Relaxed structures from a DFT study of gaseous Zr(OEt)3; name: triethoxozirconium

They can include metastable forms and fragments. An ion may have rearranged or come apart. Learned potentials proposed many of the starting structures.

The neutral form of Zr(OEt)3 (6 C, 15 H, 3 O and 1 Zr atoms, doublet), relaxed in ωB97X-D3(BJ):
25
pbc="F F F"
Zr -0.206 -0.457 0.254
C 2.023 -0.976 -3.11
C 1.41 -2.027 -2.197
O 0.711 -1.438 -1.135
H 1.238 -0.329 -3.535
H 2.57 -1.449 -3.942
H 2.726 -0.34 -2.549
H 0.718 -2.673 -2.769
H 2.2 -2.684 -1.788
C -2.211 -0.899 3.772
C -1.832 -1.957 2.746
O -1.141 -1.399 1.661
H -2.859 -0.133 3.316
H -1.31 -0.399 4.163
H -2.752 -1.351 4.619
H -1.199 -2.732 3.216
H -2.739 -2.465 2.371
C 0.699 3.139 -1.296
C -0.028 2.852 0.01
O -0.171 1.474 0.224
H 0.142 2.717 -2.148
H 0.808 4.224 -1.455
H 1.704 2.688 -1.285
H 0.526 3.292 0.859
H -1.029 3.321 0

The cation of Zr(OEt)3 (6 C, 15 H, 3 O and 1 Zr atoms, charge +1, singlet), relaxed in ωB97X-D3(BJ):
25
pbc="F F F"
Zr -0.645 1.366 1.112
C 2.602 -0.771 1.551
C 1.711 -0.289 2.679
O 0.658 0.539 2.17
H 3.41 -1.398 1.955
H 3.061 0.078 1.021
H 2.031 -1.377 0.83
H 1.244 -1.129 3.215
H 2.274 0.315 3.407
C 1.035 0.604 -2.308
C 0.644 1.99 -1.834
O 0.054 1.923 -0.53
H 1.488 0.664 -3.309
H 0.153 -0.053 -2.372
H 1.772 0.149 -1.627
H -0.094 2.454 -2.506
H 1.518 2.655 -1.766
C -2.704 -1.259 -0.913
C -3.075 -0.733 0.46
O -2.147 0.274 0.88
H -1.705 -1.723 -0.901
H -2.715 -0.451 -1.661
H -3.429 -2.025 -1.228
H -3.065 -1.532 1.217
H -4.074 -0.271 0.458

The anion of Zr(OEt)3 (6 C, 15 H, 3 O and 1 Zr atoms, charge -1, singlet), relaxed in ωB97X-D3(BJ):
25
pbc="F F F"
Zr -0.207 -0.492 0.298
C 1.936 -0.825 -3.117
C 1.391 -1.949 -2.236
O 0.702 -1.457 -1.143
H 1.109 -0.194 -3.48
H 2.484 -1.229 -3.987
H 2.619 -0.185 -2.534
H 0.726 -2.598 -2.844
H 2.233 -2.589 -1.899
C -2.307 -0.893 3.766
C -1.793 -1.985 2.83
O -1.123 -1.46 1.741
H -2.998 -0.225 3.226
H -1.466 -0.283 4.135
H -2.838 -1.327 4.633
H -1.122 -2.664 3.397
H -2.649 -2.604 2.487
C 0.815 2.989 -1.311
C 0.019 2.803 -0.021
O -0.179 1.466 0.276
H 0.283 2.52 -2.155
H 0.967 4.059 -1.537
H 1.8 2.502 -1.221
H 0.556 3.301 0.814
H -0.96 3.318 -0.118
